Relaxed surfaces of CaYS2 (P4/nmm)

Miller indices refer to the conventional cell with roughly a = 4.0 Å, c = 11.2 Å. A slab's termination, or an adsorbate's site, needn't be the most stable one. Unless it was free, the lattice is the bulk crystal's, which may come from another functional.

A (001) slab (2 Ca, 4 S and 2 Y atoms), relaxed in r2SCAN:
8
Lattice="3.9446 0 0 0 3.9446 0 0 0 23.7213" pbc="T T F"
S 0.986 0.986 7.648
Ca 2.958 2.958 7.724
S 2.958 2.958 10.447
Y 0.986 0.986 10.509
Y 2.958 2.958 13.212
S 0.986 0.986 13.274
Ca 0.986 0.986 15.997
S 2.958 2.958 16.073

A (001) slab with Ca2S2 beyond the crystal's formula (4 Ca, 6 S and 2 Y atoms), relaxed in r2SCAN:
12
Lattice="3.9446 0 0 0 3.9446 0 0 0 29.4458" pbc="T T F"
S 2.958 2.958 7.628
Ca 0.986 0.986 7.742
Ca 2.958 2.958 10.495
S 0.986 0.986 10.554
S 2.958 2.958 13.29
Y 0.986 0.986 13.391
Y 2.958 2.958 16.054
S 0.986 0.986 16.156
S 2.958 2.958 18.891
Ca 0.986 0.986 18.951
Ca 2.958 2.958 21.704
S 0.986 0.986 21.818

A (001) slab with S2Y2 beyond the crystal's formula (2 Ca, 6 S and 4 Y atoms), relaxed in r2SCAN:
12
Lattice="3.9446 0 0 0 3.9446 0 0 0 29.3907" pbc="T T F"
S 2.958 2.958 7.507
Y 0.986 0.986 7.868
Y 2.958 2.958 10.354
S 0.986 0.986 10.536
S 2.958 2.958 13.227
Ca 0.986 0.986 13.3
Ca 2.958 2.958 16.091
S 0.986 0.986 16.163
S 2.958 2.958 18.854
Y 0.986 0.986 19.036
Y 2.958 2.958 21.523
S 0.986 0.986 21.883
